Relaxed structures from a DFT study of a single Cu adatom on one layer of pseudomorphic Rh on Cu(111)

They can include metastable forms and reference structures, such as a clean host or a free molecule. Learned potentials proposed many of the starting structures, and made any amorphous part.

A clean slab (Cu48Rh16, net moment 7.6 μB), relaxed in r2SCAN+rVV10 with the first 32 atoms held:
64
Lattice="10.0709 0 0 5.0354 8.7217 0 0 0 21.7" pbc="T T F"
Cu 1.259 0.726 2
Cu 3.776 0.726 2
Cu 6.294 0.726 2
Cu 8.812 0.726 2
Cu 2.517 2.907 2
Cu 5.035 2.907 2
Cu 7.553 2.907 2
Cu 10.071 2.907 2
Cu 3.776 5.087 2
Cu 6.294 5.087 2
Cu 8.812 5.087 2
Cu 11.33 5.087 2
Cu 5.035 7.268 2
Cu 7.553 7.268 2
Cu 10.071 7.268 2
Cu 12.588 7.268 2
Cu 2.517 1.453 4.056
Cu 5.035 1.453 4.056
Cu 7.553 1.453 4.056
Cu 10.071 1.453 4.056
Cu 3.776 3.634 4.056
Cu 6.294 3.634 4.056
Cu 8.812 3.634 4.056
Cu 11.33 3.634 4.056
Cu 5.035 5.814 4.056
Cu 7.553 5.814 4.056
Cu 10.071 5.814 4.056
Cu 12.588 5.814 4.056
Cu 6.294 7.995 4.056
Cu 8.812 7.995 4.056
Cu 11.329 7.995 4.056
Cu 13.847 7.995 4.056
Cu 0 0 6.102
Cu 2.517 0 6.102
Cu 5.035 0 6.102
Cu 7.553 0 6.102
Cu 1.259 2.18 6.102
Cu 3.776 2.18 6.102
Cu 6.294 2.18 6.102
Cu 8.812 2.18 6.102
Cu 2.517 4.36 6.102
Cu 5.035 4.36 6.102
Cu 7.553 4.36 6.102
Cu 10.071 4.36 6.102
Cu 3.776 6.541 6.102
Cu 6.294 6.541 6.102
Cu 8.812 6.541 6.102
Cu 11.329 6.541 6.102
Rh 1.259 0.726 8.265
Rh 3.776 0.726 8.265
Rh 6.294 0.726 8.265
Rh 8.812 0.726 8.265
Rh 2.517 2.907 8.265
Rh 5.035 2.907 8.265
Rh 7.553 2.907 8.265
Rh 10.071 2.907 8.265
Rh 3.776 5.087 8.265
Rh 6.294 5.087 8.265
Rh 8.812 5.087 8.265
Rh 11.33 5.087 8.265
Rh 5.035 7.268 8.265
Rh 7.553 7.268 8.265
Rh 10.071 7.268 8.265
Rh 12.588 7.268 8.265

A clean slab (Cu48Rh16), relaxed in PBEsol with the first 32 atoms held:
64
Lattice="10.08 0 0 5.04 8.7295 0 0 0 21.7195" pbc="T T F"
Cu 1.26 0.727 2.002
Cu 3.78 0.727 2.002
Cu 6.3 0.727 2.002
Cu 8.82 0.727 2.002
Cu 2.52 2.909 2.002
Cu 5.04 2.909 2.002
Cu 7.56 2.909 2.002
Cu 10.08 2.909 2.002
Cu 3.78 5.092 2.002
Cu 6.3 5.092 2.002
Cu 8.82 5.092 2.002
Cu 11.34 5.092 2.002
Cu 5.04 7.274 2.002
Cu 7.56 7.274 2.002
Cu 10.08 7.274 2.002
Cu 12.6 7.274 2.002
Cu 2.52 1.454 4.059
Cu 5.04 1.454 4.059
Cu 7.56 1.454 4.059
Cu 10.08 1.454 4.059
Cu 3.78 3.637 4.059
Cu 6.3 3.637 4.059
Cu 8.82 3.637 4.059
Cu 11.34 3.637 4.059
Cu 5.04 5.819 4.059
Cu 7.56 5.819 4.059
Cu 10.08 5.819 4.059
Cu 12.6 5.819 4.059
Cu 6.3 8.002 4.059
Cu 8.82 8.002 4.059
Cu 11.34 8.002 4.059
Cu 13.86 8.002 4.059
Cu 0 0 6.107
Cu 2.52 0 6.107
Cu 5.04 0 6.107
Cu 7.56 0 6.107
Cu 1.26 2.182 6.107
Cu 3.78 2.182 6.107
Cu 6.3 2.182 6.107
Cu 8.82 2.182 6.107
Cu 2.52 4.364 6.107
Cu 5.04 4.364 6.107
Cu 7.56 4.364 6.107
Cu 10.08 4.364 6.107
Cu 3.78 6.547 6.107
Cu 6.3 6.547 6.107
Cu 8.82 6.547 6.107
Cu 11.34 6.547 6.107
Rh 1.26 0.727 8.263
Rh 3.78 0.727 8.263
Rh 6.3 0.727 8.263
Rh 8.82 0.727 8.263
Rh 2.52 2.909 8.263
Rh 5.04 2.909 8.263
Rh 7.56 2.909 8.263
Rh 10.08 2.909 8.263
Rh 3.78 5.092 8.263
Rh 6.3 5.092 8.263
Rh 8.82 5.092 8.263
Rh 11.34 5.092 8.263
Rh 5.04 7.274 8.263
Rh 7.56 7.274 8.263
Rh 10.08 7.274 8.263
Rh 12.6 7.274 8.263

A clean slab (Cu48Rh16), relaxed in RPBE with the first 32 atoms held:
64
Lattice="10.3891 0 0 5.1946 8.9972 0 0 0 22.3857" pbc="T T F"
Cu 1.298 0.749 2.063
Cu 3.896 0.749 2.063
Cu 6.493 0.749 2.063
Cu 9.09 0.749 2.063
Cu 2.597 2.999 2.063
Cu 5.194 2.999 2.063
Cu 7.792 2.999 2.063
Cu 10.389 2.999 2.063
Cu 3.896 5.248 2.063
Cu 6.493 5.248 2.063
Cu 9.09 5.248 2.063
Cu 11.688 5.248 2.063
Cu 5.194 7.497 2.063
Cu 7.792 7.497 2.063
Cu 10.389 7.497 2.063
Cu 12.986 7.497 2.063
Cu 2.597 1.499 4.184
Cu 5.194 1.499 4.184
Cu 7.792 1.499 4.184
Cu 10.389 1.499 4.184
Cu 3.896 3.748 4.184
Cu 6.493 3.748 4.184
Cu 9.09 3.748 4.184
Cu 11.688 3.748 4.184
Cu 5.194 5.998 4.184
Cu 7.792 5.998 4.184
Cu 10.389 5.998 4.184
Cu 12.986 5.998 4.184
Cu 6.493 8.247 4.184
Cu 9.09 8.247 4.184
Cu 11.688 8.247 4.184
Cu 14.285 8.247 4.184
Cu 0 0 6.293
Cu 2.597 0 6.293
Cu 5.194 0 6.293
Cu 7.792 0 6.293
Cu 1.298 2.249 6.293
Cu 3.896 2.249 6.293
Cu 6.493 2.249 6.293
Cu 9.09 2.249 6.293
Cu 2.597 4.498 6.293
Cu 5.194 4.498 6.293
Cu 7.792 4.498 6.293
Cu 10.389 4.498 6.293
Cu 3.896 6.747 6.293
Cu 6.493 6.747 6.293
Cu 9.09 6.747 6.293
Cu 11.688 6.747 6.293
Rh 1.298 0.749 8.487
Rh 3.896 0.749 8.487
Rh 6.493 0.749 8.487
Rh 9.09 0.749 8.487
Rh 2.597 2.999 8.487
Rh 5.194 2.999 8.487
Rh 7.792 2.999 8.487
Rh 10.389 2.999 8.487
Rh 3.896 5.248 8.487
Rh 6.493 5.248 8.487
Rh 9.09 5.248 8.487
Rh 11.688 5.248 8.487
Rh 5.194 7.497 8.487
Rh 7.792 7.497 8.487
Rh 10.389 7.497 8.487
Rh 12.986 7.497 8.487
